Relaxed surfaces of FeNiGe2Sr4O12 (P4/mmm)

Miller indices refer to the conventional cell with roughly a = 5.4 Å, c = 7.6 Å. A slab's termination, or an adsorbate's site, needn't be the most stable one. Unless it was free, the lattice is the bulk crystal's, which may come from another functional.

A (001) slab (2 Fe, 4 Ge, 2 Ni, 24 O and 8 Sr atoms, net moment 10.8 μB), relaxed in r2SCAN with the first 20 atoms held:
40
Lattice="5.374 0 0 0 5.374 0 0 0 28.7482" pbc="T T F"
Ge 0 0 11.503
O 1.339 1.339 11.503
O 4.035 1.339 11.503
Ge 2.687 2.687 11.503
O 1.339 4.035 11.503
O 4.035 4.035 11.503
O 0 0 13.408
Sr 2.687 0 13.441
Sr 0 2.687 13.441
O 2.687 2.687 13.392
Fe 0 0 15.307
O 1.323 1.323 15.307
O 4.051 1.323 15.307
Ni 2.687 2.687 15.307
O 1.323 4.051 15.307
O 4.051 4.051 15.307
O 0 0 17.206
Sr 2.687 0 17.173
Sr 0 2.687 17.173
O 2.687 2.687 17.222
O 1.297 1.297 7.592
O 4.077 1.297 7.592
O 1.297 4.077 7.592
O 4.077 4.077 7.592
Fe 0 0 7.694
Ni 2.687 2.687 7.655
Sr 2.687 0 9.535
Sr 0 2.687 9.535
O 0 0 9.621
O 2.687 2.687 9.641
O 1.34 1.34 19.113
O 4.034 1.34 19.113
Ge 2.687 2.687 19.13
O 1.34 4.034 19.113
O 4.034 4.034 19.113
Ge 0 0 19.156
Sr 2.687 0 20.875
Sr 0 2.687 20.875
O 0 0 21.03
O 2.687 2.687 21.007

A (102) slab (4 Fe, 8 Ge, 4 Ni, 48 O and 16 Sr atoms, net moment 19.8 μB), relaxed in r2SCAN with the first 26 atoms held:
80
Lattice="5.374 0 0 0 13.1676 0 0 0 27.8271" pbc="T T F"
O 2.687 3.308 11.589
O 1.323 12.095 12.342
O 4.051 12.095 12.342
O 1.339 5.499 12.351
O 4.035 5.499 12.351
O 0 1.105 13.128
Sr 2.687 1.086 13.101
Ge 2.687 4.399 13.13
O 0 7.692 13.132
Ni 2.687 10.982 13.13
Sr 2.687 7.711 13.16
O 1.339 3.298 13.909
O 4.035 3.298 13.909
O 1.323 9.869 13.918
O 4.051 9.869 13.918
Ge 0 2.205 14.682
Sr 0 5.518 14.712
O 2.687 5.489 14.672
Fe 0 8.789 14.682
Sr 0 12.06 14.653
O 2.687 12.089 14.693
O 1.323 7.709 15.447
O 4.051 7.709 15.447
O 1.339 1.113 15.456
O 4.035 1.113 15.456
O 0 3.305 16.237
O 0 5.214 7.349
O 0.002 11.911 7.297
Sr 0.001 0.935 8.416
Sr 5.373 7.582 8.431
O 2.687 0.923 8.578
O 2.687 7.482 8.587
Ge 0 10.866 8.613
Fe 0 4.242 8.653
O 1.334 9.799 9.029
O 4.036 9.803 9.027
O 1.338 3.25 9.054
O 4.036 3.25 9.054
O 0 5.476 9.932
Ge 2.686 8.701 9.893
Ni 2.687 2.091 9.952
O 0.001 12.038 10.001
Sr 2.687 5.481 10.086
Sr 2.687 12.071 10.103
O 1.303 1.085 10.778
O 4.071 1.085 10.778
O 1.299 7.643 10.807
O 4.076 7.643 10.806
O 2.687 9.837 11.381
Sr 0 3.22 11.64
Ge 0 6.622 11.636
Fe 0 13.161 11.606
Sr 0 9.859 11.652
Sr 2.687 9.924 16.144
Sr 2.687 3.359 16.224
Ni 2.687 6.606 16.221
Ge 2.687 13.162 16.208
O 0 9.879 16.34
O 1.368 12.059 16.981
O 4.005 12.058 16.982
O 1.328 5.452 17.055
O 4.048 5.455 17.053
Sr 0 7.705 17.69
O 2.687 1.044 17.798
Sr 5.373 1.144 17.756
O 2.687 7.664 17.82
Fe 5.373 4.518 17.872
Ge 0 11.082 17.897
O 1.322 3.376 18.679
O 4.046 3.38 18.675
O 1.341 9.923 18.711
O 4.035 9.922 18.712
Ni 2.686 2.329 19.213
O 0 5.6 19.228
Ge 2.687 8.874 19.157
O 0 12.265 19.232
Sr 2.687 5.608 19.381
Sr 2.686 12.19 19.364
O 2.691 1.294 20.535
O 2.688 7.844 20.49

A (210) slab (5 Fe, 10 Ge, 5 Ni, 60 O and 20 Sr atoms, net moment 22.5 μB), relaxed in r2SCAN with the first 36 atoms held:
100
Lattice="7.6069 0 0 0 12.0167 0 0 0 27.4254" pbc="T T F"
Sr 1.866 3.605 11.908
Sr 5.741 3.605 11.908
Fe 0 9.613 11.908
O 1.899 9.613 11.908
Ge 3.803 9.613 11.908
O 5.708 9.613 11.908
O 0 5.399 12.536
O 3.803 5.405 12.515
O 0 11.389 12.5
O 3.803 11.409 12.507
Ni 0 1.202 13.11
O 1.915 1.202 13.11
Ge 3.803 1.202 13.11
O 5.692 1.202 13.11
Sr 1.866 7.21 13.11
Sr 5.741 7.21 13.11
O 0 3.031 13.72
O 3.803 3.011 13.713
O 0 9.021 13.684
O 3.803 9.015 13.704
Fe 0 4.807 14.311
O 1.899 4.807 14.311
Ge 3.803 4.807 14.311
O 5.708 4.807 14.311
Sr 1.866 10.815 14.311
Sr 5.741 10.815 14.311
O 0 0.592 14.939
O 3.803 0.599 14.919
O 0 6.582 14.903
O 3.803 6.603 14.91
Sr 1.866 2.403 15.513
Sr 5.741 2.403 15.513
Ni 0 8.412 15.513
O 1.915 8.412 15.513
Ge 3.803 8.412 15.513
O 5.692 8.412 15.513
O 4.836 10.471 7.274
O 0.01 3.267 7.711
O 1.964 10.458 7.899
O 5.975 10.353 8.213
Ni 0.152 10.986 8.277
Ge 3.541 10.959 8.421
Sr 1.818 4.875 8.489
Sr 5.794 4.853 8.493
O 0.061 0.726 8.849
O 3.802 6.617 8.915
O 7.606 6.586 8.902
O 3.77 0.556 8.985
Fe 0.02 2.452 9.227
O 5.515 2.499 9.307
O 2.08 2.56 9.346
Ge 3.799 2.339 9.643
Sr 1.846 8.32 9.584
Sr 5.742 8.307 9.588
O 3.819 4.245 10.04
O 3.794 10.071 9.963
O 7.598 4.166 10.145
O 0.058 10.164 10.061
Sr 5.827 0.037 10.673
O 1.891 5.994 10.725
Ge 3.804 6.024 10.678
O 5.717 5.991 10.733
Ni 7.605 6.007 10.7
Sr 1.771 0.083 10.805
O 3.799 1.792 11.347
O 7.599 1.782 11.307
O -0.001 7.795 11.291
O 3.799 7.831 11.317
O 0.008 4.237 16.059
O 3.799 4.21 16.113
O 3.795 10.226 16.098
O 7.605 10.241 16.208
Sr 1.886 5.946 16.641
O 1.857 0.022 16.714
O 5.746 0.04 16.721
Sr 5.759 5.958 16.676
Ge 3.81 11.988 16.73
Fe 7.602 11.987 16.759
O 3.79 1.78 17.215
O 7.594 7.742 17.339
O 3.788 7.896 17.34
O 0.025 1.872 17.556
O 5.732 3.533 17.881
O 1.884 3.606 17.926
Ni 0.002 3.722 17.88
Sr 1.852 9.681 17.933
Ge 3.816 3.634 18.043
Sr 5.743 9.592 18.067
O 3.892 5.43 18.402
O 3.796 11.442 18.495
O 0.002 11.517 18.488
O 7.543 5.467 18.647
Sr 2.008 1.27 18.966
Sr 5.611 1.257 18.964
Ge 3.74 7.056 18.98
Fe 0.251 7.197 19.039
O 2.053 7.367 19.347
O 3.812 2.793 19.61
O 7.548 8.69 19.713
O 5.024 7.807 19.759

A (111) slab (4 Fe, 8 Ge, 4 Ni, 48 O and 16 Sr atoms, net moment 16.1 μB), relaxed in r2SCAN with the first 35 atoms held:
80
Lattice="7.6 0 0 3.8 8.5033 0 0 0 29.0079" pbc="T T F"
O 1.893 0.006 11.943
Ge 3.8 0.006 11.943
O 5.707 0.006 11.943
Ge 7.6 0.006 11.943
O 7.6 4.245 11.969
O 3.8 1.696 12.787
O 7.6 1.71 12.794
Sr 5.7 5.927 12.777
Sr 9.5 5.927 12.777
O 1.872 3.409 13.643
Ni 3.8 3.409 13.643
O 5.728 3.409 13.643
Fe 7.6 3.409 13.643
O 3.8 7.663 13.637
O 7.6 7.657 13.649
Sr 1.9 0.891 14.509
Sr 5.7 0.891 14.509
O 3.8 5.122 14.499
O 7.6 5.108 14.492
O 7.6 2.572 15.317
Ge 3.8 6.811 15.343
O 5.707 6.811 15.343
Ge 7.6 6.811 15.343
O 9.493 6.811 15.343
O 3.8 2.547 15.368
O 3.8 0.012 16.194
Sr 1.9 4.229 16.177
Sr 5.7 4.229 16.177
O 3.8 8.501 16.187
O 1.928 1.711 17.043
Fe 3.8 1.711 17.043
O 5.672 1.711 17.043
Ni 7.6 1.711 17.043
O 3.8 5.959 17.049
O 7.6 5.965 17.036
O 4.558 2.169 7.229
O 7.044 0.36 7.721
Sr 5.572 4.35 7.733
O 1.885 1.524 8.359
O 7.392 6.011 8.541
Ge 7.716 1.595 8.642
Ge 3.582 1.942 8.577
O 3.845 5.899 8.638
O 7.241 3.222 9.04
Sr 9.441 7.43 9.153
Sr 5.667 7.564 9.443
O 3.817 3.408 9.555
O 3.962 0.789 9.907
Ni 7.55 5.14 10.137
Fe 3.729 5.152 10.21
O 7.644 0.935 10.331
O 5.64 5.085 10.298
O 9.516 5.102 10.268
O 3.783 6.847 11.058
O 7.579 6.895 11.089
Sr 5.692 2.636 11.185
Sr 1.888 2.681 11.223
O 3.779 4.312 11.965
Sr 9.539 7.617 17.838
Sr 5.664 7.673 17.846
O 3.83 3.348 17.878
O 7.57 3.38 17.901
O 9.516 5.05 18.636
Ge 7.633 5.037 18.734
O 5.69 5.205 18.678
O 7.659 0.818 18.779
Ge 3.762 5.098 18.832
O 3.739 0.945 18.872
Sr 5.731 2.587 19.54
O 3.828 6.817 19.715
Sr 1.852 2.652 19.785
O 7.674 6.641 19.8
Ni 7.668 8.323 20.233
Fe 7.454 0.05 20.349
O 3.931 4.162 20.378
O 7.49 4.246 20.366
O 5.663 0.142 20.536
O 5.975 8.379 20.724
Sr 5.708 5.817 21.114
O 7.726 1.356 21.341
